Relaxed structures from a DFT study of the aqueous equilibrium C7H5NO4 ⇌ C7H4NO4⁻ + H⁺; ligand, in any protonation state: dipicolinate

They can include metastable forms and fragments. Learned potentials proposed many of the starting structures.

A dissolved species (7 C, 5 H, 1 N and 4 O atoms, singlet), relaxed in B3LYP-D4 in a continuum of water:
17
pbc="F F F"
N -0.252 -0.526 -0.334
C 0.052 -0.63 0.961
C -0.208 -1.97 1.591
O -0.712 -2.888 0.773
O 0.017 -2.218 2.759
C 0.581 0.433 1.701
C 0.795 1.649 1.049
C 0.477 1.759 -0.305
C -0.047 0.637 -0.956
C -0.415 0.678 -2.413
O -0.284 1.664 -3.112
O -0.903 -0.457 -2.902
H 0.815 0.302 2.757
H 1.206 2.502 1.592
H 0.628 2.69 -0.854
H -0.929 -1.129 -2.186
H -0.82 -2.496 -0.121

A dissolved species (7 C, 5 H, 1 N and 4 O atoms, singlet), relaxed in B3LYP-D4 in a continuum of water:
17
pbc="F F F"
N -0.088 -0.79 -0.068
C 0.242 0.082 0.905
C 0.531 -0.532 2.243
O 0.85 0.366 3.157
O 0.468 -1.731 2.423
C 0.288 1.437 0.612
C -0.013 1.854 -0.691
C -0.349 0.916 -1.666
C -0.382 -0.436 -1.326
C -0.731 -1.585 -2.283
O -0.699 -2.728 -1.768
O -1.007 -1.262 -3.457
H 0.553 2.151 1.39
H 0.017 2.917 -0.94
H -0.587 1.211 -2.687
H -0.124 -1.799 0.143
H 1.031 -0.071 4.013

A dissolved species (7 C, 5 H, 1 N and 4 O atoms, singlet), relaxed in B3LYP-D4 in a continuum of water:
17
pbc="F F F"
N -0.05 -0.673 -0.018
C 0.39 0.204 0.908
C 0.9 -0.321 2.217
O 0.841 -1.644 2.283
O 1.312 0.407 3.093
C 0.357 1.561 0.622
C -0.133 1.979 -0.621
C -0.577 1.037 -1.549
C -0.526 -0.316 -1.22
C -0.977 -1.47 -2.128
O -1.425 -1.151 -3.249
O -0.841 -2.613 -1.631
H 0.711 2.272 1.368
H -0.166 3.044 -0.861
H -0.962 1.332 -2.525
H -0.035 -1.685 0.169
H 1.179 -1.963 3.143

A dissolved species (7 C, 5 H, 1 N and 4 O atoms, singlet), relaxed in B3LYP-D4 in a continuum of water:
17
pbc="F F F"
N -0.137 -0.631 -0.225
C 0.058 -0.635 1.095
C -0.073 -1.981 1.753
O -0.364 -2.972 0.916
O 0.07 -2.172 2.945
C 0.359 0.515 1.831
C 0.461 1.723 1.141
C 0.258 1.733 -0.24
C -0.041 0.524 -0.885
C -0.266 0.517 -2.369
O -0.2 1.521 -3.054
O -0.543 -0.688 -2.859
H 0.508 0.457 2.909
H 0.694 2.648 1.671
H 0.327 2.656 -0.816
H -0.678 -0.624 -3.824
H -0.432 -2.589 0.01

A dissolved species with 12 outer waters (7 C, 29 H, 1 N and 16 O atoms, singlet), relaxed in B3LYP-D4 in a continuum of water:
53
pbc="F F F"
N 2.708 1.409 1.258
C 3.339 1.739 2.383
C 2.858 1.099 3.661
O 1.844 0.259 3.595
O 3.385 1.349 4.736
C 4.407 2.648 2.413
C 4.816 3.227 1.213
C 4.149 2.888 0.035
C 3.096 1.968 0.11
C 2.338 1.579 -1.131
O 2.564 2.097 -2.219
O 1.433 0.654 -0.922
H 4.898 2.888 3.356
H 5.644 3.938 1.195
H 4.432 3.321 -0.924
H 0.866 0.388 -1.746
H 1.447 0.068 2.685
O -2.38 0.676 -1.52
H -2.338 0.316 -0.593
H -3.246 0.415 -1.868
O -3.972 -0.352 2.961
H -4.057 -1.336 2.897
H -4.836 -0.005 2.694
O -0.107 -0.07 -2.816
H -0.985 0.139 -2.404
H 0.035 0.643 -3.486
O -1.432 3.182 -2.268
H -1.843 2.341 -1.961
H -2.173 3.739 -2.55
O 0.582 -0.599 1.449
H -0.395 -0.449 1.381
H 0.968 -0.079 0.713
O -2.096 -0.412 0.935
H -2.759 -0.243 1.647
H -2.196 -1.379 0.742
O -2.254 -3.116 0.463
H -1.282 -3.273 0.499
H -2.492 -3.23 -0.49
O 0.512 -3.108 0.354
H 0.65 -2.236 0.805
H 1.153 -3.72 0.745
O -3.899 -3.085 2.665
H -4.729 -3.542 2.463
H -3.344 -3.182 1.854
O 0.442 2.277 -4.113
H 1.246 2.279 -3.554
H -0.242 2.697 -3.539
O -2.592 -3.373 -2.259
H -1.63 -3.176 -2.402
H -3.063 -2.622 -2.651
O 0.09 -2.841 -2.415
H 0.324 -2.912 -1.462
H 0.113 -1.882 -2.617

A dissolved species with 12 outer waters (7 C, 29 H, 1 N and 16 O atoms, singlet), relaxed in B3LYP-D4 in a continuum of water:
53
pbc="F F F"
N 0.531 1.496 0.075
C 0.263 1.405 1.375
C -0.604 0.258 1.811
O -1.075 -0.555 0.886
O -0.87 0.069 2.992
C 0.752 2.319 2.318
C 1.552 3.368 1.863
C 1.829 3.467 0.499
C 1.293 2.5 -0.361
C 1.548 2.566 -1.844
O 2.136 3.516 -2.353
O 1.082 1.536 -2.497
H 0.508 2.205 3.374
H 1.954 4.101 2.564
H 2.447 4.272 0.102
H 1.127 1.552 -3.546
H -0.817 -0.377 -0.081
O -2.592 -4.146 2.25
H -3.334 -4.013 1.641
H -1.783 -3.949 1.717
O -2.134 -2.153 4.097
H -2.375 -2.827 3.414
H -1.751 -1.392 3.605
O -0.285 -3.325 0.988
H 0.413 -3.448 1.684
H -0.538 -2.384 1.049
O -4.256 -1.4 5.69
H -3.517 -1.658 5.088
H -4.932 -1.03 5.104
O 0.657 -3.018 -1.58
H 1.625 -2.967 -1.574
H 0.404 -3.227 -0.646
O 0.936 1.24 -4.974
H 0.683 2.037 -5.503
H 0.133 0.664 -4.924
O 0.075 -3.335 5.203
H 0.461 -2.723 5.848
H -0.737 -2.876 4.864
O 1.563 -3.714 2.945
H 1.078 -3.551 3.795
H 2.273 -3.055 2.928
O -1.201 -0.438 -4.46
H -1.11 -0.515 -3.482
H -2.074 -0.04 -4.6
O -0.599 -0.595 -1.701
H -0.079 -1.44 -1.717
H 0.055 0.125 -1.821
O 0.504 3.548 -6.372
H -0.301 4.022 -6.113
H 1.239 3.997 -5.881
O 2.63 4.433 -4.923
H 2.757 5.385 -4.792
H 2.457 4.071 -4.024

A dissolved species with 12 outer waters (7 C, 29 H, 1 N and 16 O atoms, singlet), relaxed in B3LYP-D4 in a continuum of water:
53
pbc="F F F"
N 1.908 0.591 1.239
C 2.305 -0.08 2.319
C 1.964 -1.545 2.367
O 1.688 -2.151 1.237
O 1.945 -2.157 3.431
C 3.004 0.525 3.372
C 3.304 1.883 3.266
C 2.901 2.582 2.128
C 2.201 1.888 1.134
C 1.765 2.585 -0.128
O 1.912 3.797 -0.268
O 1.247 1.785 -1.024
H 3.307 -0.061 4.24
H 3.853 2.391 4.062
H 3.125 3.642 2.003
H 0.926 2.264 -1.902
H 1.737 -1.611 0.347
O -2.28 -0.593 -3.07
H -2.483 0.016 -2.324
H -3.125 -1.058 -3.262
O 0.606 -4.596 3.677
H 0.706 -4.832 4.612
H 1.105 -3.753 3.573
O -1.079 -2.703 0.782
H -0.132 -2.749 1.01
H -1.519 -3.28 1.453
O -2.657 1.117 -0.909
H -3.531 1.106 -0.492
H -2.025 0.766 -0.221
O 1.813 5.168 -2.687
H 1.277 5.97 -2.591
H 1.854 4.776 -1.785
O 0.431 2.837 -3.164
H -0.538 3.002 -3.02
H 0.852 3.73 -3.178
O 1.7 -1.146 -1.095
H 1.529 -0.186 -1.043
H 0.877 -1.552 -1.483
O -2.192 3.22 -2.598
H -2.773 3.054 -3.355
H -2.38 2.484 -1.965
O -4.627 -2.001 -3.662
H -5.334 -1.423 -3.988
H -5.005 -2.426 -2.876
O -1.987 -4.3 2.818
H -2.3 -5.174 2.539
H -1.076 -4.454 3.176
O -0.54 -2.388 -1.958
H -1.184 -1.751 -2.359
H -0.894 -2.593 -1.067
O -1.014 0.071 0.939
H -0.054 0.225 0.837
H -1.112 -0.91 0.915

A dissolved species with 12 outer waters (7 C, 29 H, 1 N and 16 O atoms, singlet), relaxed in B3LYP-D4 in a continuum of water:
53
pbc="F F F"
N -0.529 1.194 -1.34
C -0.334 2.323 -0.634
C -0.278 2.208 0.867
O -0.442 0.989 1.281
O -0.094 3.205 1.552
C -0.177 3.525 -1.31
C -0.22 3.521 -2.707
C -0.419 2.325 -3.4
C -0.577 1.143 -2.682
C -0.805 -0.232 -3.306
O -0.861 -0.298 -4.549
O -0.921 -1.186 -2.49
H -0.018 4.44 -0.742
H -0.095 4.455 -3.258
H -0.453 2.298 -4.487
H -0.651 0.313 -0.827
H -0.336 0.807 2.323
O 2.139 -1.444 0.738
H 1.231 -1.708 0.457
H 2.25 -0.502 0.468
O -1.008 -3.793 -3.319
H -1.023 -2.829 -3.093
H -1.894 -3.986 -3.662
O 2.158 -0.986 3.376
H 2.163 -1.27 2.419
H 2.484 -1.738 3.894
O -0.773 1.223 -6.87
H -0.821 0.735 -6.018
H -1.683 1.508 -7.039
O -2.303 -1.236 4.034
H -2.104 -2.071 4.483
H -2.46 -1.48 3.084
O -2.683 -1.692 1.386
H -3.316 -2.391 1.166
H -1.855 -1.928 0.895
O -0.47 -4.886 -0.862
H 0.394 -5.323 -0.909
H -0.658 -4.587 -1.788
O -0.17 0.366 3.682
H 0.642 -0.204 3.664
H -0.934 -0.238 3.89
O 2.593 1.275 0.296
H 3.407 1.457 -0.196
H 2.813 1.481 1.24
O 3.131 1.612 2.978
H 2.905 0.689 3.224
H 2.427 2.148 3.409
O -0.396 -2.275 0.003
H -0.371 -3.243 -0.197
H -0.555 -1.86 -0.872
O 0.918 2.92 4.152
H 0.493 2.053 4.313
H 0.536 3.168 3.283

A dissolved species with 12 outer waters (7 C, 29 H, 1 N and 16 O atoms, singlet), relaxed in B3LYP-D4 in a continuum of water:
53
pbc="F F F"
N 0.806 1.631 -0.862
C 0.912 2.541 0.131
C 1.642 2.168 1.396
O 2.303 1.056 1.312
O 1.562 2.897 2.379
C 0.317 3.788 -0.003
C -0.372 4.09 -1.179
C -0.464 3.13 -2.185
C 0.13 1.881 -2.001
C -0.025 0.78 -3.049
O -0.171 1.165 -4.227
O -0.032 -0.41 -2.63
H 0.403 4.506 0.811
H -0.84 5.067 -1.307
H -1.001 3.325 -3.112
H 1.313 0.702 -0.771
H 2.665 0.689 2.237
O 2.795 2.388 4.836
H 2.318 2.656 4.019
H 2.137 2.447 5.545
O 3.032 0.028 3.476
H 2.986 0.76 4.139
H 2.216 -0.512 3.612
O 0.63 -1.228 3.354
H 0.122 -2.066 3.465
H 0.032 -0.624 2.85
O -1.416 -1.154 -0.359
H -0.842 -0.863 -1.104
H -2.311 -1.238 -0.77
O -0.759 -3.621 3.307
H -1.684 -3.566 3.591
H -0.794 -3.666 2.321
O -0.573 -3.555 0.561
H -0.934 -2.715 0.17
H -0.835 -4.27 -0.038
O -0.973 0.414 1.84
H -1.194 -0.118 1.035
H -1.826 0.612 2.254
O -3.723 -1.534 -1.814
H -3.186 -1.684 -2.635
H -4.234 -0.729 -1.99
O -1.964 -2.005 -3.853
H -1.208 -1.544 -3.423
H -2.071 -1.494 -4.686
O 1.924 -2.441 1.122
H 1.147 -2.977 0.853
H 1.591 -1.952 1.906
O -1.745 -0.232 -6.01
H -1.154 0.282 -5.408
H -2.488 0.362 -6.198
O 2.196 -0.753 -1.013
H 1.539 -1.058 -1.664
H 2.099 -1.355 -0.232

A dissolved species with 12 outer waters (7 C, 29 H, 1 N and 16 O atoms, singlet), relaxed in B3LYP-D4 in a continuum of water:
53
pbc="F F F"
N 1.432 1.502 -1.218
C 1.486 2.39 -0.206
C 1.203 1.892 1.186
O 1.217 0.597 1.279
O 0.982 2.688 2.089
C 1.778 3.718 -0.483
C 2.019 4.094 -1.809
C 1.946 3.142 -2.826
C 1.638 1.822 -2.507
C 1.502 0.708 -3.546
O 1.721 1.019 -4.729
O 1.17 -0.427 -3.099
H 1.819 4.437 0.335
H 2.258 5.132 -2.046
H 2.12 3.406 -3.869
H 1.203 0.525 -0.998
H 0.827 0.22 2.192
O 1.88 2.84 4.736
H 1.591 2.76 3.802
H 2.847 2.905 4.695
O -2.296 -2.171 -2.611
H -1.6 -2.033 -1.923
H -1.792 -2.068 -3.455
O 0.979 0.456 5.69
H 0.269 0.629 6.327
H 1.327 1.349 5.437
O -0.218 -1.48 -0.965
H 0.339 -2.118 -0.453
H 0.333 -1.173 -1.718
O 0.142 -0.412 3.287
H 0.401 -0.081 4.191
H -0.811 -0.16 3.133
O -3.389 -4.69 -2.384
H -2.966 -3.801 -2.471
H -2.65 -5.316 -2.402
O 0.544 -3.117 3.062
H -0.295 -3.572 3.232
H 0.348 -2.156 3.187
O -2.331 0.341 2.583
H -3.01 -0.343 2.684
H -2.188 0.427 1.6
O -1.769 0.621 -0.042
H -1.151 -0.104 -0.292
H -2.524 0.507 -0.662
O -0.548 -1.85 -4.733
H -0.812 -1.256 -5.452
H 0.129 -1.344 -4.222
O 1.271 -3.285 0.437
H 2.217 -3.077 0.411
H 1.025 -3.245 1.396
O -3.73 0.088 -1.967
H -3.289 -0.749 -2.26
H -4.59 -0.19 -1.619

A dissolved species (7 C, 4 H, 1 N and 4 O atoms, charge -1, singlet), relaxed in B3LYP-D4 in a continuum of water:
16
pbc="F F F"
N 0.498 -0.234 0.584
C 0.211 -1.123 -0.383
C 0.875 -2.498 -0.26
O 0.611 -3.325 -1.161
O 1.618 -2.648 0.74
C -0.649 -0.736 -1.404
C -1.183 0.556 -1.39
C -0.853 1.442 -0.359
C 0.011 1.018 0.645
C 0.466 1.867 1.835
O 1.246 1.296 2.635
O 0.018 3.034 1.89
H -0.89 -1.445 -2.195
H -1.86 0.875 -2.185
H -1.255 2.454 -0.324
H 1.137 -0.534 1.334

A dissolved species with 12 outer waters (7 C, 28 H, 1 N and 16 O atoms, charge -1, singlet), relaxed in B3LYP-D4 in a continuum of water:
52
pbc="F F F"
N -1.482 1.285 0.433
C -1.358 0.697 -0.77
C -1.385 -0.824 -0.789
O -1.089 -1.373 -1.878
O -1.686 -1.384 0.293
C -1.2 1.5 -1.894
C -1.173 2.888 -1.737
C -1.295 3.452 -0.464
C -1.449 2.613 0.634
C -1.577 3.082 2.081
O -1.693 2.174 2.94
O -1.551 4.319 2.27
H -1.098 1.033 -2.872
H -1.052 3.532 -2.61
H -1.27 4.53 -0.311
H -1.597 0.682 1.258
O 1.703 0.86 -5.033
H 1.624 0.287 -4.232
H 1.397 0.303 -5.763
O 1.463 -0.61 -2.728
H 0.518 -0.823 -2.565
H 1.916 -1.48 -2.608
O 2.437 -3.132 -2.094
H 1.555 -3.55 -2.206
H 2.459 -2.923 -1.13
O -0.274 -3.718 0.766
H -0.25 -4.066 -0.149
H -0.849 -2.923 0.673
O 4.412 0.621 0.784
H 5.067 0.619 0.07
H 4.511 -0.26 1.223
O 4.416 -1.856 2.018
H 3.601 -2.191 1.567
H 5.127 -2.449 1.73
O 1.776 0.242 -0.051
H 1.734 0.079 -1.019
H 2.715 0.462 0.147
O -0.239 -3.965 -2.049
H -0.65 -3.064 -2.029
H -0.774 -4.491 -2.662
O -4.1 0.915 3.407
H -4.035 0.493 4.277
H -3.235 1.367 3.28
O -4.298 -0.932 1.32
H -4.216 -0.294 2.064
H -3.383 -1.068 1.006
O 2.163 -2.414 0.598
H 1.912 -1.474 0.417
H 1.315 -2.893 0.763
O -1.889 5.151 4.87
H -1.908 6.118 4.819
H -1.766 4.853 3.935

A dissolved species with 12 outer waters (7 C, 28 H, 1 N and 16 O atoms, charge -1, singlet), relaxed in B3LYP-D4 in a continuum of water:
52
pbc="F F F"
N -0.791 -1.501 -1.146
C -0.642 -2.296 -2.223
C -0.016 -3.67 -2.003
O -0.147 -4.503 -2.924
O 0.579 -3.836 -0.906
C -1.055 -1.824 -3.465
C -1.605 -0.545 -3.559
C -1.744 0.241 -2.412
C -1.325 -0.266 -1.187
C -1.449 0.485 0.132
O -1.228 -0.177 1.174
O -1.777 1.694 0.056
H -0.937 -2.46 -4.341
H -1.93 -0.159 -4.527
H -2.181 1.236 -2.457
H -0.478 -1.861 -0.235
O 1.424 4.153 1.396
H 0.456 4.074 1.547
H 1.553 3.887 0.454
O 1.926 1.673 2.509
H 1.833 2.6 2.175
H 1.048 1.48 2.919
O -0.46 -4.339 1.608
H -1.428 -4.318 1.57
H -0.168 -4.215 0.677
O -2.473 -4.909 -4.389
H -2.935 -4.058 -4.43
H -1.651 -4.714 -3.886
O -0.979 3.599 -1.774
H -1.207 4.444 -1.358
H -1.323 2.914 -1.155
O 4.022 1.274 4.234
H 4.053 2.042 4.822
H 3.257 1.451 3.632
O 0.606 -1.909 2.446
H -0.002 -1.278 2.012
H 0.199 -2.787 2.262
O -0.654 1.287 3.463
H -0.938 2.186 3.197
H -0.939 0.734 2.698
O 1.925 0.673 -0.104
H 1.918 0.943 0.842
H 2.095 -0.297 -0.089
O 2.369 -2.042 0.308
H 1.851 -1.989 1.147
H 1.826 -2.651 -0.235
O -1.268 3.594 1.95
H -1.998 4.23 1.981
H -1.527 2.918 1.275
O 1.726 3.205 -1.219
H 1.799 2.258 -0.97
H 0.788 3.329 -1.49

A dissolved species with 12 outer waters (7 C, 28 H, 1 N and 16 O atoms, charge -1, singlet), relaxed in B3LYP-D4 in a continuum of water:
52
pbc="F F F"
N -1.339 0.521 -1.241
C -1.728 -0.292 -2.235
C -2.098 -1.711 -1.819
O -2.309 -2.534 -2.737
O -2.131 -1.906 -0.578
C -1.738 0.2 -3.536
C -1.342 1.521 -3.76
C -0.934 2.326 -2.69
C -0.933 1.791 -1.407
C -0.474 2.518 -0.151
O -0.36 1.802 0.877
O -0.248 3.746 -0.25
H -2.048 -0.452 -4.351
H -1.344 1.926 -4.773
H -0.611 3.354 -2.844
H -1.341 0.126 -0.291
O -1.128 5.852 -1.84
H -0.321 6.344 -2.051
H -0.813 5.073 -1.33
O 1.413 -3.825 -1.758
H 1.368 -3.675 -0.787
H 0.547 -4.243 -1.968
O 0.736 5.333 1.766
H 0.012 5.904 2.063
H 0.346 4.782 1.043
O 3.359 -0.514 2.496
H 3.233 -1.461 2.756
H 4.249 -0.473 2.114
O 1.592 -1.021 -2.088
H 1.523 -0.77 -1.141
H 1.496 -1.999 -2.077
O 1.313 -0.46 0.659
H 2.073 -0.379 1.285
H 0.732 0.309 0.828
O -0.77 2.573 5.323
H -1.677 2.743 5.029
H -0.217 2.696 4.51
O 1.052 -3.199 0.961
H 0.135 -3.559 0.99
H 0.962 -2.222 0.856
O -1.144 -4.973 -2.1
H -1.299 -4.982 -1.134
H -1.631 -4.167 -2.39
O 0.834 2.873 3.121
H 0.881 3.812 2.837
H 0.404 2.443 2.344
O -1.498 -4.221 0.621
H -1.859 -3.396 0.203
H -2.129 -4.471 1.312
O 2.789 -3.15 3.065
H 2.1 -3.264 2.363
H 2.316 -3.25 3.905
